Relaxed point defects in LaSrInS3Se (Pnma)

Each is one defect in a periodic cell, named by the atoms that it adds and removes. Nearby atoms may have rearranged, and its site needn't be the most stable one. Unless it was free, the lattice is the bulk crystal's, which may come from another functional.

One In vacancy (In11La12S36Se12Sr12, charge -2, atomic moments summing to 0.6 μB), relaxed in r2SCAN+rVV10:
83
Lattice="11.6512 0 0 0 12.1248 0 0 0 14.7246" pbc="T T T"
Se 1.706 3.134 0.309
Se 1.663 7.073 0.25
Se 1.705 11.013 0.3
S 4.955 3.019 1.388
S 4.961 7.073 1.4
S 4.957 11.127 1.387
Sr 7.116 1.012 1.454
Sr 7.093 5.042 1.481
Sr 7.093 9.105 1.482
In 11.022 2.992 1.626
In 11.019 11.154 1.621
In 11.024 7.074 1.708
La 3.065 1.01 2.249
La 3.106 5.044 2.311
La 3.106 9.101 2.309
S 8.736 3.034 2.891
S 8.712 7.075 2.886
S 8.732 11.114 2.891
S 0.149 1.008 3.08
S 0.104 5.038 3.083
S 0.106 9.107 3.082
S 6.028 1.01 4.314
S 6.006 5.05 4.32
S 6.003 9.092 4.32
S 2.909 3.022 4.445
S 2.905 11.126 4.445
S 2.889 7.074 4.461
La 8.973 1.009 5.002
La 8.981 5.049 4.998
La 8.978 9.101 4.997
In 5.177 3.017 5.671
In 5.162 7.07 5.683
In 5.174 11.127 5.669
Sr 1.287 1.012 5.864
Sr 1.276 5.045 5.863
Sr 1.277 9.099 5.864
S 10.781 3.029 5.978
S 10.776 7.074 5.972
S 10.785 11.115 5.97
Se 7.494 3.039 7.137
Se 7.492 7.083 7.143
Se 7.495 11.116 7.135
Se 4.163 1.005 7.555
Se 4.158 5.062 7.566
Se 4.156 9.078 7.568
S 0.846 1.004 8.73
S 0.866 5.083 8.741
S 0.865 9.068 8.748
Sr 10.38 3.044 8.877
Sr 10.37 7.073 8.868
Sr 10.375 11.108 8.86
In 6.464 5.043 9.044
In 6.471 9.093 9.035
In 6.45 1.007 9.075
La 2.693 7.069 9.704
La 2.606 3.009 9.785
La 2.628 11.129 9.769
S 8.741 1.008 10.251
S 8.727 5.048 10.26
S 8.738 9.102 10.268
S 5.598 3.037 10.379
S 5.65 7.071 10.401
S 5.616 11.096 10.378
S 11.506 3.049 11.646
S 11.517 11.068 11.642
S 2.963 0.996 11.748
S 11.491 7.075 11.703
S 2.94 5.073 11.842
S 2.943 9.064 11.839
La 8.671 3.004 12.441
La 8.524 7.066 12.4
La 8.64 11.137 12.437
In 0.628 4.984 13.005
In 0.651 9.14 13.039
Sr 4.544 3.003 13.216
Sr 4.582 7.066 13.241
Sr 4.545 11.13 13.217
S 6.716 1.007 13.274
S 6.722 5.019 13.311
S 6.72 9.111 13.31
Se 9.979 5.089 14.515
Se 9.975 9.067 14.507
Se 9.941 1.005 14.564

One interstitial S atom (In12La12S37Se12Sr12, charge -2), relaxed in r2SCAN+rVV10:
85
Lattice="11.6512 0 0 0 12.1248 0 0 0 14.7246" pbc="T T T"
Se 1.764 3.106 0.231
Se 1.76 6.995 0.229
Se 1.551 11.111 0.237
S 8.817 11.109 0.546
S 4.964 3.023 1.435
S 4.964 7.08 1.434
S 4.876 11.114 1.426
Sr 7.111 5.052 1.479
Sr 7.082 0.966 1.591
In 10.988 3.06 1.586
In 10.985 7.047 1.588
Sr 7.078 9.139 1.593
In 10.913 11.116 1.8
La 3.072 1.014 2.306
La 3.146 5.051 2.319
La 3.069 9.089 2.304
S 8.727 3.026 2.899
S 8.725 7.081 2.902
S 0.09 1.022 3.014
S 0.136 5.053 2.999
S 0.086 9.081 3.016
S 8.457 11.118 3.46
S 5.962 5.05 4.311
S 5.906 1.045 4.381
S 2.849 3.022 4.448
S 2.848 7.083 4.449
S 5.909 9.059 4.381
S 2.849 11.114 4.456
La 8.95 5.051 4.988
La 8.874 1.028 5.155
La 8.876 9.08 5.154
In 5.114 3.059 5.694
In 5.114 7.046 5.692
In 5.13 11.115 5.696
Sr 1.253 5.052 5.816
Sr 1.227 1.006 5.863
Sr 1.225 9.097 5.863
S 10.776 3.056 5.953
S 10.774 7.046 5.954
S 10.76 11.116 6.049
Se 7.461 3.061 7.15
Se 7.457 7.044 7.153
Se 7.418 11.118 7.231
Se 4.125 1.011 7.603
Se 4.14 5.051 7.553
Se 4.124 9.087 7.603
S 0.881 5.055 8.665
S 0.857 1.008 8.753
Sr 10.375 3.036 8.815
Sr 10.375 7.069 8.814
S 0.858 9.099 8.752
Sr 10.364 11.114 8.902
In 6.459 5.053 9.024
In 6.45 0.997 9.087
In 6.45 9.108 9.084
La 2.65 3.05 9.715
La 2.647 7.059 9.72
La 2.674 11.114 9.696
S 8.741 1.021 10.25
S 8.749 5.051 10.193
S 8.74 9.08 10.25
S 5.631 3.047 10.389
S 5.632 7.06 10.389
S 5.594 11.115 10.424
S 0.038 3.114 11.467
S 0.041 6.999 11.465
S 11.562 11.118 11.641
S 3.003 0.992 11.83
S 3.005 5.052 11.821
S 3.003 9.113 11.832
La 8.51 3.05 12.327
La 8.504 7.052 12.322
La 8.646 11.116 12.535
In 0.732 1.08 12.921
In 0.73 9.034 12.921
In 0.692 5.058 12.998
S 6.726 1.067 13.345
Sr 4.58 3.033 13.265
S 6.697 5.051 13.319
Sr 4.58 7.07 13.264
S 6.727 9.036 13.344
Sr 4.64 11.113 13.258
Se 10.178 1.499 14.186
Se 10.175 8.596 14.181
Se 10.016 5.053 14.46

One interstitial S atom (In12La12S37Se12Sr12, charge -1, atomic moments summing to 0.6 μB), loosely relaxed in r2SCAN+rVV10:
85
Lattice="11.6512 0 0 0 12.1248 0 0 0 14.7246" pbc="T T T"
Se 1.738 3.036 0.233
Se 1.725 7.042 0.216
Se 1.626 11.099 0.265
S 5.028 3.013 1.411
S 5.025 7.087 1.411
S 4.99 11.113 1.404
Sr 7.202 0.947 1.455
Sr 7.162 5.048 1.464
Sr 7.205 9.155 1.454
In 11.03 3.084 1.714
In 11.011 7.022 1.694
In 11.11 11.102 2.025
La 3.193 1.022 2.337
La 3.202 5.048 2.332
La 3.197 9.078 2.342
S 8.728 3.029 2.962
S 0.218 5.06 3.048
S 8.723 7.068 2.962
S 0.218 1.066 3.093
S 0.228 9.018 3.092
S 8.709 11.109 3.156
S 5.963 1.014 4.293
S 5.97 5.05 4.286
S 5.96 9.088 4.287
S 2.889 3.029 4.459
S 2.892 7.068 4.464
S 2.889 11.113 4.464
La 8.93 5.05 5.038
La 8.917 1.026 5.106
La 8.912 9.07 5.11
In 5.171 11.114 5.64
In 5.16 3.039 5.653
In 5.162 7.065 5.651
Sr 1.274 1.01 5.897
Sr 1.274 5.05 5.869
Sr 1.274 9.089 5.896
S 10.781 3.043 5.981
S 10.78 7.057 5.981
S 10.781 11.109 6
Se 7.455 3.042 7.128
Se 7.452 7.061 7.125
Se 7.445 11.113 7.136
Se 4.118 1.015 7.584
Se 4.128 5.049 7.576
Se 4.117 9.087 7.585
S 0.869 5.056 8.746
S 0.856 1 8.779
Sr 10.387 3.043 8.846
Sr 10.389 7.064 8.845
S 0.859 9.106 8.779
Sr 10.386 11.113 8.866
In 6.418 1.026 9.016
In 6.412 5.057 9.031
In 6.416 9.077 9.014
La 2.649 3.033 9.739
La 2.653 7.075 9.737
La 2.688 11.116 9.704
S 8.708 1.042 10.159
S 8.705 5.058 10.175
S 8.703 9.057 10.158
S 5.626 3.04 10.408
S 5.621 7.072 10.41
S 5.633 11.113 10.399
S 11.497 3.044 11.636
S 11.493 7.075 11.641
S 11.353 11.113 11.735
S 2.902 0.991 11.822
S 2.908 5.054 11.834
S 2.885 9.117 11.833
La 8.335 11.112 12.173
La 8.405 3.062 12.29
La 8.424 7.05 12.309
In 0.617 5.058 13.04
In 0.618 1.018 13.056
In 0.602 9.094 13.066
S 6.648 1.026 13.282
Sr 4.506 3.025 13.263
S 6.63 5.061 13.306
Sr 4.502 7.085 13.265
S 6.648 9.079 13.286
Sr 4.501 11.117 13.266
Se 9.918 5.028 14.421
Se 9.9 1.519 14.498
Se 9.908 8.619 14.509
S 9.549 11.195 14.717

One interstitial Se atom (In12La12S36Se13Sr12, charge -2), loosely relaxed in r2SCAN+rVV10:
85
Lattice="11.6512 0 0 0 12.1248 0 0 0 14.7246" pbc="T T T"
Se 1.65 2.969 0.178
Se 1.645 7.041 0.18
Se 1.67 11.038 0.213
S 4.909 2.973 1.348
S 4.914 7 1.279
Sr 7.091 9.014 1.341
Sr 7.041 0.959 1.441
Sr 7.04 4.976 1.422
S 4.93 11.072 1.356
In 10.958 2.973 1.626
In 11.002 6.991 1.617
In 11.002 11.048 1.596
La 3.079 0.964 2.274
La 3.118 4.999 2.315
La 3.125 9.014 2.288
S 8.708 6.961 2.736
S 8.723 11.042 2.724
S 8.674 2.969 2.813
S 0.111 0.949 2.997
S 0.161 4.972 2.987
S 0.121 9.016 3
Se 5.887 9.025 4.11
S 5.905 5.021 4.21
S 5.947 1.018 4.28
S 2.727 11.083 4.34
S 2.861 2.949 4.415
S 2.842 6.994 4.398
La 9.093 8.953 4.793
La 8.942 0.872 4.883
La 8.928 4.982 4.95
In 5.166 3.042 5.636
In 4.925 11.135 5.583
In 5.14 7.014 5.679
Sr 1.201 0.951 5.842
Sr 1.252 4.954 5.838
S 10.719 2.944 5.9
S 10.813 6.947 5.898
Sr 1.251 9.005 5.85
S 10.754 10.991 5.953
S 7.357 10.69 6.26
Se 7.592 7.045 6.905
Se 7.43 3.364 7.131
Se 3.974 9.141 7.427
Se 4.154 1.015 7.519
Se 4.043 5.061 7.502
Se 8.076 0.08 7.689
S 0.856 1.001 8.731
S 0.788 5.017 8.724
Sr 10.273 2.98 8.777
Sr 10.306 7.06 8.781
S 0.85 9.026 8.759
In 6.527 9.097 8.85
In 6.464 5.109 8.934
Sr 10.492 11.069 8.948
In 6.252 1.039 9.334
La 2.671 7.04 9.637
La 2.705 11.069 9.65
La 2.595 3.036 9.677
S 8.725 5.038 10.243
S 5.576 7.032 10.292
S 8.854 9.1 10.338
S 8.763 1.068 10.423
S 5.544 3.134 10.39
S 5.538 11.095 10.448
S 11.482 3.023 11.601
S 11.465 7.028 11.622
S 11.499 11.105 11.707
S 2.905 1.001 11.788
S 2.896 5.035 11.794
S 2.905 9.066 11.787
La 8.515 7.082 12.304
La 8.534 3.049 12.42
La 8.509 11.089 12.358
In 0.634 1.031 13
In 0.623 5.025 12.981
In 0.631 9.031 12.981
Sr 4.545 7.044 13.129
Sr 4.521 3.024 13.202
S 6.653 9.075 13.239
Sr 4.507 11.105 13.212
S 6.661 1.021 13.3
S 6.675 5.053 13.278
Se 9.969 9.044 14.439
Se 9.965 0.991 14.452
Se 9.971 5.008 14.458

One interstitial Sr atom (In12La12S36Se12Sr13, charge +2), loosely relaxed in r2SCAN+rVV10:
85
Lattice="11.6512 0 0 0 12.1248 0 0 0 14.7246" pbc="T T T"
Se 1.692 3.045 0.279
Se 1.853 6.727 0.441
Se 1.8 11.447 0.369
S 4.994 11.116 1.447
Sr 7.147 0.98 1.501
S 5.011 3.004 1.453
Sr 7.152 5.038 1.505
S 5.024 7.033 1.459
Sr 7.075 9.087 1.516
In 11.001 2.959 1.737
In 10.864 11.188 1.722
In 11.007 6.839 1.903
La 3.227 1.012 2.471
La 3.266 4.997 2.492
La 3.307 9.062 2.45
S 0.308 9.048 2.761
S 8.731 3.019 2.937
S 8.726 7.074 2.976
S 8.675 11.097 3.032
S 0.146 0.973 3.125
S 0.197 4.894 3.189
S 6.007 0.988 4.331
S 6.007 5.042 4.333
S 5.957 9.074 4.352
S 2.918 11.099 4.549
S 2.931 3.006 4.602
S 2.913 7.047 4.555
La 8.967 1.017 5.057
La 8.972 5.014 5.052
La 8.857 9.08 5.114
In 5.244 3.011 5.676
In 5.192 7.038 5.708
Sr 1.178 9.076 5.699
In 5.196 11.12 5.703
Sr 1.252 0.99 5.916
S 10.769 7.068 5.939
Sr 1.278 5.029 5.958
S 10.76 11.072 5.951
S 10.78 3.012 6.064
Se 7.493 3.039 7.176
Se 7.481 7.061 7.186
Se 7.479 11.116 7.189
Se 4.207 1.031 7.61
Se 4.206 5.031 7.609
Se 4.19 9.094 7.609
S 0.89 9.102 8.636
S 0.914 0.972 8.806
S 0.91 5.127 8.836
Sr 10.291 6.966 8.789
Sr 10.287 11.257 8.791
Sr 10.436 3.05 8.94
In 6.534 9.096 9.039
In 6.484 1.066 9.089
In 6.499 5.009 9.089
La 2.945 7.001 9.574
La 2.933 11.209 9.57
La 2.696 3.039 9.731
S 8.862 9.103 10.246
S 8.727 1.078 10.282
S 8.74 5.035 10.304
S 5.619 3.045 10.464
S 5.757 7.084 10.464
S 5.745 11.11 10.46
In 0.343 9.125 10.972
S 2.798 9.097 11.705
S 2.924 0.989 11.799
S 11.504 3.053 11.75
S 2.913 5.089 11.811
S 11.262 11.25 11.793
S 11.266 7.02 11.855
La 8.495 3.042 12.435
La 8.362 7.104 12.41
La 8.337 11.127 12.382
In 0.752 1.11 13.175
In 0.752 4.966 13.193
Sr 4.508 3.039 13.293
Sr 4.476 7.046 13.303
S 6.519 9.077 13.289
Sr 4.469 11.134 13.292
S 6.641 1.042 13.358
S 6.662 5.037 13.361
Sr 0.65 9.049 14.009
Se 10.008 1.126 14.541
Se 10.03 5.201 14.565
Se 9.55 9.439 14.622

One interstitial La atom (In12La13S36Se12Sr12, charge +3), relaxed in r2SCAN+rVV10:
85
Lattice="11.6512 0 0 0 12.1248 0 0 0 14.7246" pbc="T T T"
Se 1.699 3.025 0.261
Se 1.881 6.729 0.393
Se 1.828 11.424 0.38
Sr 7.141 1.001 1.498
S 5.014 3.019 1.466
Sr 7.148 5.042 1.502
S 5.034 7.045 1.461
Sr 7.08 9.092 1.497
S 5.009 11.127 1.451
In 11.003 2.995 1.725
In 10.874 11.3 1.792
In 10.936 6.809 1.91
La 3.255 1.028 2.484
La 3.28 5.011 2.495
La 3.353 9.076 2.462
S 0.335 9.058 2.552
S 8.737 3.027 2.942
S 8.692 7.081 2.993
S 8.679 11.095 3.001
S 0.195 1.042 3.148
S 0.231 4.916 3.177
S 6.011 0.993 4.333
S 6.009 5.049 4.335
S 5.95 9.085 4.34
S 2.904 7.056 4.541
S 2.904 11.111 4.534
S 2.931 3.017 4.606
La 8.971 1.026 5.058
La 8.962 5.017 5.065
La 8.828 9.087 5.128
In 5.24 3.019 5.683
In 5.181 7.043 5.703
Sr 1.176 9.085 5.675
In 5.181 11.13 5.701
Sr 1.261 0.998 5.946
S 10.764 7.091 5.905
S 10.76 11.07 5.915
Sr 1.274 5.042 5.965
S 10.778 3.021 6.064
Se 7.487 3.034 7.184
Se 7.469 7.075 7.192
Se 7.47 11.115 7.191
Se 4.207 1.027 7.616
Se 4.208 5.034 7.62
Se 4.178 9.092 7.596
S 0.879 9.098 8.614
S 0.904 0.95 8.837
S 0.9 5.133 8.847
Sr 10.28 6.959 8.754
Sr 10.28 11.248 8.757
Sr 10.432 3.043 8.937
In 6.534 9.097 9.03
In 6.491 1.062 9.1
In 6.496 5.007 9.106
La 2.924 7.011 9.585
La 2.92 11.188 9.582
La 2.693 3.039 9.717
S 8.744 1.054 10.294
S 8.749 5.038 10.306
S 8.902 9.098 10.254
S 5.622 3.036 10.47
S 5.751 7.097 10.459
S 5.74 11.099 10.459
In 0.275 9.112 10.926
S 2.934 0.995 11.797
S 11.472 3.051 11.754
S 2.931 5.074 11.8
S 2.744 9.096 11.772
S 11.277 7.036 11.935
S 11.274 11.19 11.916
La 8.476 3.038 12.418
La 8.349 7.108 12.41
La 8.328 11.108 12.385
In 0.77 1.139 13.155
In 0.777 4.938 13.175
Sr 4.526 3.038 13.304
Sr 4.495 7.038 13.292
S 6.498 9.089 13.278
Sr 4.485 11.144 13.289
S 6.661 1.038 13.354
S 6.677 5.036 13.359
La 0.629 9.056 14.081
Se 9.538 9.25 14.54
Se 10.039 1.041 14.564
Se 10.06 5.136 14.595

One interstitial La atom (In12La13S36Se12Sr12, charge +2, atomic moments summing to 0.6 μB), loosely relaxed in r2SCAN+rVV10:
85
Lattice="11.6512 0 0 0 12.1248 0 0 0 14.7246" pbc="T T T"
Se 1.709 3.021 0.28
Se 1.896 6.735 0.4
Se 1.857 11.424 0.385
S 5.035 7.041 1.446
S 5.018 11.13 1.437
Sr 7.151 1.001 1.505
S 5.021 3.018 1.452
Sr 7.155 5.04 1.509
Sr 7.078 9.089 1.502
In 10.985 2.995 1.728
In 10.873 11.298 1.771
In 10.939 6.805 1.88
La 3.345 9.079 2.449
La 3.257 1.027 2.484
La 3.279 5.007 2.493
S 0.326 9.062 2.554
S 8.728 3.025 2.97
S 8.701 7.086 2.997
S 8.685 11.088 3.007
S 0.194 1.041 3.143
S 0.232 4.918 3.173
S 5.999 0.991 4.337
S 5.998 5.049 4.339
S 5.952 9.083 4.347
S 2.906 7.057 4.542
S 2.906 11.109 4.537
S 2.931 3.016 4.608
La 8.964 1.021 5.062
La 8.96 5.02 5.066
La 8.824 9.083 5.134
In 5.239 3.018 5.688
In 5.181 7.047 5.714
Sr 1.176 9.084 5.67
In 5.181 11.122 5.712
Sr 1.262 0.997 5.94
S 10.77 7.09 5.911
S 10.764 11.069 5.921
Sr 1.277 5.041 5.96
S 10.779 3.019 6.066
Se 7.492 3.034 7.179
Se 7.492 7.048 7.166
Se 7.489 11.135 7.171
Se 4.196 1.025 7.612
Se 4.198 5.036 7.613
Se 4.181 9.096 7.601
S 0.915 9.103 8.625
S 0.905 0.961 8.831
S 0.903 5.127 8.844
Sr 10.29 6.957 8.757
Sr 10.29 11.253 8.762
Sr 10.435 3.045 8.939
In 6.529 9.096 9.038
In 6.483 1.059 9.09
In 6.49 5.014 9.095
La 2.926 7.005 9.601
La 2.92 11.199 9.596
La 2.711 3.039 9.72
S 8.902 9.1 10.238
S 8.736 1.06 10.278
S 8.743 5.035 10.296
S 5.64 3.039 10.461
S 5.743 7.081 10.462
S 5.736 11.115 10.462
In 0.181 9.11 10.929
S 2.945 1.005 11.789
S 11.453 3.041 11.75
S 2.942 5.072 11.79
S 2.718 9.099 11.756
S 11.306 11.252 11.936
S 11.313 6.975 11.968
La 8.492 3.036 12.431
La 8.375 7.098 12.408
La 8.347 11.124 12.378
In 0.76 1.149 13.159
In 0.763 4.917 13.177
Sr 4.523 3.042 13.291
Sr 4.488 7.047 13.279
S 6.512 9.09 13.267
Sr 4.478 11.141 13.276
S 6.655 1.038 13.358
S 6.673 5.042 13.358
La 0.642 9.068 14.045
Se 9.533 9.258 14.549
Se 9.988 1.058 14.61
Se 9.997 5.098 14.634

One interstitial In atom (In13La12S36Se12Sr12, charge +3), loosely relaxed in r2SCAN+rVV10:
85
Lattice="11.6512 0 0 0 12.1248 0 0 0 14.7246" pbc="T T T"
In 0.49 9.078 0.023
Se 1.702 3.026 0.249
Se 1.774 6.894 0.243
Se 1.747 11.283 0.252
S 5.005 3.031 1.446
S 5.02 7.062 1.433
S 5.013 11.126 1.429
Sr 7.146 1.023 1.496
Sr 7.147 5.039 1.497
Sr 7.151 9.095 1.485
In 10.987 3.033 1.674
In 10.905 11.435 1.944
In 10.893 6.756 1.972
La 3.262 1.032 2.475
La 3.265 5.031 2.474
La 3.358 9.092 2.482
S 0.231 9.085 2.685
S 8.753 3.035 2.967
S 8.666 7.079 3.015
S 8.682 11.111 3.002
S 0.275 1.149 3.171
S 0.283 4.912 3.17
S 5.98 0.996 4.309
S 5.977 5.063 4.312
S 5.956 9.093 4.314
S 2.887 7.077 4.535
S 2.884 11.109 4.532
S 2.937 3.031 4.575
La 8.938 1.032 5.102
La 8.93 5.027 5.11
La 8.851 9.094 5.153
In 5.233 3.029 5.671
In 5.18 7.063 5.692
In 5.178 11.124 5.69
Sr 1.276 1.021 5.949
S 10.788 7.108 5.917
Sr 1.256 9.092 5.893
S 10.79 11.075 5.917
S 10.763 3.031 6.048
Sr 1.277 5.04 5.95
Se 7.478 3.032 7.149
Se 7.466 7.083 7.166
Se 7.466 11.112 7.165
Se 4.205 1.009 7.597
Se 4.204 5.045 7.599
Se 4.153 9.091 7.59
S 0.921 0.989 8.808
S 0.921 5.074 8.808
Sr 10.339 6.991 8.792
Sr 10.338 11.197 8.791
Sr 10.447 3.032 8.917
S 0.849 9.096 8.879
In 6.499 9.092 9.037
In 6.471 1.044 9.069
In 6.468 5.019 9.072
La 2.876 7.003 9.607
La 2.879 11.185 9.609
La 2.731 3.031 9.699
S 8.728 1.052 10.224
S 8.727 5.01 10.225
S 8.804 9.091 10.195
S 5.721 7.078 10.449
S 5.721 11.109 10.446
S 5.647 3.031 10.461
In 0.476 9.097 11.446
S 11.275 6.878 11.675
S 2.931 9.092 11.737
S 11.268 11.315 11.675
S 2.91 0.996 11.819
S 11.407 3.039 11.775
S 2.915 5.062 11.815
La 8.429 3.028 12.349
La 8.366 7.067 12.296
La 8.358 11.116 12.287
In 0.704 1.088 13.109
In 0.711 4.979 13.113
S 6.671 1.026 13.348
Sr 4.513 3.03 13.288
S 6.675 5.03 13.348
Sr 4.518 7.056 13.273
S 6.62 9.092 13.328
Sr 4.514 11.128 13.273
Se 9.665 9.093 14.274
Se 10.043 0.971 14.639
Se 10.055 5.111 14.652

One interstitial In atom (In13La12S36Se12Sr12, charge +1), loosely relaxed in r2SCAN+rVV10:
85
Lattice="11.6512 0 0 0 12.1248 0 0 0 14.7246" pbc="T T T"
Se 1.604 3.047 0.17
Se 1.609 7.046 0.174
Se 1.647 11.108 0.164
Sr 7.145 1.076 1.411
S 4.904 3.01 1.354
S 4.905 7.079 1.359
Sr 7.145 9.015 1.412
Sr 7.049 5.046 1.488
S 4.963 11.11 1.479
In 10.961 11.107 1.648
In 10.992 3.079 1.661
In 10.995 7.017 1.663
La 2.921 1.08 2.148
La 2.928 9.014 2.149
La 3.135 5.043 2.312
S 8.755 3.079 2.834
S 8.757 7.015 2.839
S 8.671 11.109 2.84
S 0.075 1.025 3.017
S 0.225 5.048 3.036
S 0.079 9.064 3.023
S 2.627 11.109 4.091
In 5.184 11.112 4.113
S 6.22 1.259 4.197
S 6.22 8.837 4.201
S 6.008 5.041 4.31
S 2.921 2.992 4.416
S 2.924 7.103 4.416
La 9.043 1.007 4.961
La 8.978 5.044 5
La 9.042 9.086 4.964
In 5.154 3.076 5.695
In 5.159 7.01 5.688
Sr 1.305 1.011 5.849
S 10.807 3.041 5.934
Sr 1.316 5.046 5.865
S 10.807 7.049 5.931
Sr 1.307 9.082 5.853
S 10.845 11.107 5.916
In 5.134 11.116 6.775
Se 7.478 3.035 7.174
Se 7.475 7.082 7.17
Se 7.732 11.13 7.247
Se 4.155 5.054 7.551
Se 4.084 1.224 7.725
Se 4.083 8.889 7.74
S 0.844 1.014 8.741
S 0.845 9.081 8.746
Sr 10.348 3.03 8.811
S 0.841 5.047 8.751
Sr 10.347 7.068 8.808
Sr 10.388 11.11 8.827
In 6.494 5.049 9.02
In 6.541 1.107 9.158
In 6.532 8.992 9.163
La 2.602 3.04 9.776
La 2.605 7.052 9.774
La 2.588 11.111 9.774
S 8.798 1.009 10.304
S 8.759 5.05 10.259
S 8.792 9.09 10.302
S 5.602 11.116 10.317
S 5.656 3.092 10.456
S 5.656 7.007 10.456
S 11.488 3.026 11.625
S 11.486 7.076 11.623
S 11.516 11.108 11.625
S 2.919 1.007 11.865
S 2.898 5.048 11.873
S 2.918 9.088 11.863
La 8.514 3.043 12.372
La 8.51 7.055 12.371
La 8.561 11.114 12.405
In 0.619 1.012 12.996
In 0.593 5.052 12.987
In 0.62 9.082 13
Sr 4.563 3.039 13.222
Sr 4.564 7.057 13.225
Sr 4.576 11.113 13.211
S 6.686 0.993 13.28
S 6.703 5.047 13.337
S 6.686 9.108 13.279
Se 9.988 0.991 14.461
Se 9.979 5.05 14.456
Se 9.985 9.109 14.461

One interstitial In atom (In13La12S36Se12Sr12, charge +2, atomic moments summing to 0.6 μB), loosely relaxed in r2SCAN+rVV10:
85
Lattice="11.6512 0 0 0 12.1248 0 0 0 14.7246" pbc="T T T"
Se 1.691 3.029 0.245
Se 1.767 6.803 0.3
Se 1.753 11.376 0.303
S 4.999 3.03 1.446
S 5.007 7.061 1.439
S 5.004 11.126 1.436
Sr 7.143 1.014 1.499
Sr 7.143 5.047 1.5
Sr 7.124 9.094 1.484
In 10.979 3.031 1.682
In 10.92 6.79 1.895
In 10.923 11.396 1.876
La 3.244 1.028 2.468
La 3.246 5.029 2.47
La 3.325 9.095 2.465
S 0.272 9.087 2.62
S 8.732 3.033 2.966
S 8.693 7.086 3
S 8.699 11.102 2.992
S 0.236 1.13 3.17
S 0.24 4.926 3.171
S 5.985 0.996 4.312
S 5.984 5.061 4.316
S 5.954 9.094 4.315
S 2.886 7.085 4.537
S 2.884 11.102 4.538
S 2.935 3.029 4.575
La 8.949 1.03 5.082
La 8.948 5.028 5.085
La 8.859 9.094 5.141
In 5.233 3.028 5.674
In 5.182 7.062 5.691
In 5.181 11.124 5.692
Sr 1.271 1.018 5.935
Sr 1.273 5.041 5.936
S 10.79 7.111 5.933
Sr 1.258 9.092 5.925
S 10.791 11.072 5.932
S 10.766 3.029 6.052
Se 7.485 3.034 7.146
Se 7.472 7.083 7.161
Se 7.475 11.11 7.16
Se 4.203 1.013 7.593
Se 4.204 5.044 7.594
Se 4.156 9.092 7.587
S 0.913 0.998 8.789
S 0.914 5.067 8.788
Sr 10.345 7.008 8.816
Sr 10.345 11.181 8.815
Sr 10.434 3.032 8.924
S 0.851 9.095 8.943
In 6.473 1.045 9.073
In 6.472 5.017 9.076
In 6.497 9.093 9.056
La 2.869 7.004 9.606
La 2.869 11.186 9.605
La 2.722 3.032 9.699
S 8.723 1.046 10.238
S 8.723 5.017 10.238
S 8.79 9.093 10.217
S 5.724 7.066 10.447
S 5.723 11.123 10.446
S 5.638 3.03 10.456
In 0.572 9.096 11.647
S 11.272 6.857 11.657
S 3.065 9.094 11.655
S 11.269 11.335 11.656
S 2.912 1.001 11.807
S 11.42 3.036 11.77
S 2.915 5.057 11.805
La 8.38 7.086 12.335
La 8.376 11.101 12.333
La 8.443 3.032 12.366
In 0.697 1.077 13.108
In 0.701 4.989 13.109
S 6.665 1.028 13.349
Sr 4.504 3.031 13.285
S 6.666 5.033 13.35
Sr 4.501 7.047 13.279
S 6.572 9.093 13.308
Sr 4.5 11.139 13.279
Se 9.616 9.097 14.381
In 0.552 9.083 14.534
Se 10.013 1.002 14.629
Se 10.019 5.076 14.636

S in place of one Sr atom (In12La12S37Se12Sr11, charge +2), loosely relaxed in r2SCAN+rVV10:
84
Lattice="11.6512 0 0 0 12.1248 0 0 0 14.7246" pbc="T T T"
Se 1.615 3.048 0.213
Se 1.611 7.091 0.246
Se 1.623 11.15 0.223
S 4.871 3.037 1.436
S 4.884 7.087 1.438
S 4.875 11.158 1.427
Sr 7.004 1.027 1.482
Sr 7.003 5.072 1.457
Sr 6.985 9.142 1.457
In 10.953 3.042 1.625
In 10.987 7.154 1.692
In 10.985 11.183 1.666
La 3.048 5.059 2.328
La 2.993 1.025 2.412
La 3.082 9.127 2.373
S 8.682 3.071 2.819
S 8.654 7.173 2.784
S 8.693 11.08 2.862
S 0.045 1.069 3.087
S 0.054 5.077 3.076
S 0.099 9.176 3.11
S 6.034 5.03 4.344
S 6.035 9.095 4.33
S 6.07 1.08 4.385
S 2.69 3.045 4.442
S 2.895 7.071 4.507
S 2.924 11.148 4.457
La 9.074 0.999 4.794
La 9.006 5.206 4.789
La 8.948 9.083 4.949
In 4.926 3.043 5.481
In 5.197 11.134 5.648
In 5.183 7.07 5.66
Sr 1.249 5.08 5.871
S 10.796 7.169 5.942
Sr 1.365 9.181 5.925
S 10.497 3.083 6.122
S 11.124 11.489 6.181
S 1.331 0.211 6.74
Se 8.344 3.109 6.848
Se 7.704 11.107 7.05
Se 7.477 7.056 7.167
Se 4.331 4.907 7.54
Se 4.382 1.038 7.563
Se 4.214 9.103 7.564
S 0.89 0.967 8.691
S 0.949 5.019 8.739
Sr 10.369 7.037 8.833
S 0.859 9.061 8.786
Sr 10.313 11.033 8.936
In 6.538 9.043 8.978
Sr 10.459 3.063 9.053
In 6.449 0.877 9.225
In 6.446 5.193 9.203
La 2.736 11.04 9.629
La 2.823 3.057 9.689
La 2.652 7.081 9.766
S 8.743 0.999 10.252
S 8.733 5.058 10.28
S 8.738 9.029 10.293
S 5.74 3.041 10.411
S 5.572 7.142 10.446
S 5.664 10.993 10.437
S 2.904 0.992 11.745
S 11.5 2.97 11.707
S 11.5 7.025 11.653
S 11.458 11.119 11.669
S 2.922 5.021 11.832
S 2.887 9.099 11.847
La 8.485 3.019 12.431
La 8.52 7.061 12.446
La 8.493 11.09 12.426
In 0.597 9.074 13.008
In 0.649 0.962 13.077
In 0.631 5.027 13.056
S 6.655 0.99 13.31
Sr 4.516 3 13.263
S 6.65 5.045 13.305
Sr 4.511 7.07 13.275
S 6.666 9.08 13.322
Sr 4.503 11.113 13.257
Se 9.935 0.987 14.482
Se 9.958 5.04 14.479
Se 9.981 9.086 14.491
